Relaxed structures: CsTiO6I

Biaxial strain was applied to CsTiO6I in the (0001) plane. Positive strain is tensile. Indices refer to the conventional cell of the ordered crystal (P312). The atoms and the rest of the lattice relaxed, so that the only stress is the imposed one.

CsTiO6I (P312), -1% biaxial strain in the (0001) plane, relaxed in r2SCAN:
{"group": "P312", "cell": {"a": 5.133, "c": 6.819}, "sites": [["Cs", "1a", 0, 0, 0], ["I", "1f", "2/3", "1/3", 0.5], ["O", "6l", 0.3928, 0.0119, 0.6582], ["Ti", "1d", "1/3", "2/3", 0.5]]}

CsTiO6I (P312), -1% biaxial strain in the (0001) plane, relaxed in PBEsol:
{"group": "P312", "cell": {"a": 5.14, "c": 6.734}, "sites": [["Cs", "1a", 0, 0, 0], ["I", "1f", "2/3", "1/3", 0.5], ["O", "6l", 0.3924, 0.0096, 0.6615], ["Ti", "1d", "1/3", "2/3", 0.5]]}

CsTiO6I (P312), -1% biaxial strain in the (0001) plane, relaxed in r2SCAN+D3(BJ):
{"group": "P312", "cell": {"a": 5.122, "c": 6.761}, "sites": [["Cs", "1a", 0, 0, 0], ["I", "1f", "2/3", "1/3", 0.5], ["O", "6l", 0.3923, 0.0118, 0.6596], ["Ti", "1d", "1/3", "2/3", 0.5]]}

CsTiO6I (P312), -2% biaxial strain in the (0001) plane, relaxed in r2SCAN:
{"group": "P312", "cell": {"a": 5.082, "c": 6.864}, "sites": [["Cs", "1a", 0, 0, 0], ["I", "1f", "2/3", "1/3", 0.5], ["O", "6l", 0.3894, 0.0116, 0.6576], ["Ti", "1d", "1/3", "2/3", 0.5]]}

CsTiO6I (P312), -2% biaxial strain in the (0001) plane, relaxed in PBEsol:
{"group": "P312", "cell": {"a": 5.088, "c": 6.78}, "sites": [["Cs", "1a", 0, 0, 0], ["I", "1f", "2/3", "1/3", 0.5], ["O", "6l", 0.389, 0.0093, 0.6608], ["Ti", "1d", "1/3", "2/3", 0.5]]}

CsTiO6I (P312), -2% biaxial strain in the (0001) plane, relaxed in r2SCAN+D3(BJ):
{"group": "P312", "cell": {"a": 5.07, "c": 6.808}, "sites": [["Cs", "1a", 0, 0, 0], ["I", "1f", "2/3", "1/3", 0.5], ["O", "6l", 0.3889, 0.0115, 0.6589], ["Ti", "1d", "1/3", "2/3", 0.5]]}

CsTiO6I (P312), -3% biaxial strain in the (0001) plane, relaxed in r2SCAN:
{"group": "P312", "cell": {"a": 5.03, "c": 6.908}, "sites": [["Cs", "1a", 0, 0, 0], ["I", "1f", "2/3", "1/3", 0.5], ["O", "6l", 0.3859, 0.0113, 0.657], ["Ti", "1d", "1/3", "2/3", 0.5]]}

CsTiO6I (P312), -3% biaxial strain in the (0001) plane, relaxed in PBEsol:
{"group": "P312", "cell": {"a": 5.036, "c": 6.825}, "sites": [["Cs", "1a", 0, 0, 0], ["I", "1f", "2/3", "1/3", 0.5], ["O", "6l", 0.3855, 0.009, 0.6602], ["Ti", "1d", "1/3", "2/3", 0.5]]}

CsTiO6I (P312), -3% biaxial strain in the (0001) plane, relaxed in r2SCAN+D3(BJ):
{"group": "P312", "cell": {"a": 5.018, "c": 6.854}, "sites": [["Cs", "1a", 0, 0, 0], ["I", "1f", "2/3", "1/3", 0.5], ["O", "6l", 0.3853, 0.0112, 0.6582], ["Ti", "1d", "1/3", "2/3", 0.5]]}

CsTiO6I (P312), -3% biaxial strain in the (0001) plane, other dimensions held, relaxed in r2SCAN:
{"group": "P312", "cell": {"a": 5.03, "c": 6.774}, "sites": [["Cs", "1a", 0, 0, 0], ["I", "1f", "2/3", "1/3", 0.5], ["O", "6l", 0.3865, 0.0113, 0.6599], ["Ti", "1d", "1/3", "2/3", 0.5]]}

CsTiO6I (P312), -3% biaxial strain in the (0001) plane, other dimensions held, relaxed in PBEsol:
{"group": "P312", "cell": {"a": 5.036, "c": 6.688}, "sites": [["Cs", "1a", 0, 0, 0], ["I", "1f", "2/3", "1/3", 0.5], ["O", "6l", 0.3862, 0.009, 0.6633], ["Ti", "1d", "1/3", "2/3", 0.5]]}

CsTiO6I (P312), -3% biaxial strain in the (0001) plane, other dimensions held, relaxed in r2SCAN+D3(BJ):
{"group": "P312", "cell": {"a": 5.018, "c": 6.712}, "sites": [["Cs", "1a", 0, 0, 0], ["I", "1f", "2/3", "1/3", 0.5], ["O", "6l", 0.386, 0.0112, 0.6614], ["Ti", "1d", "1/3", "2/3", 0.5]]}
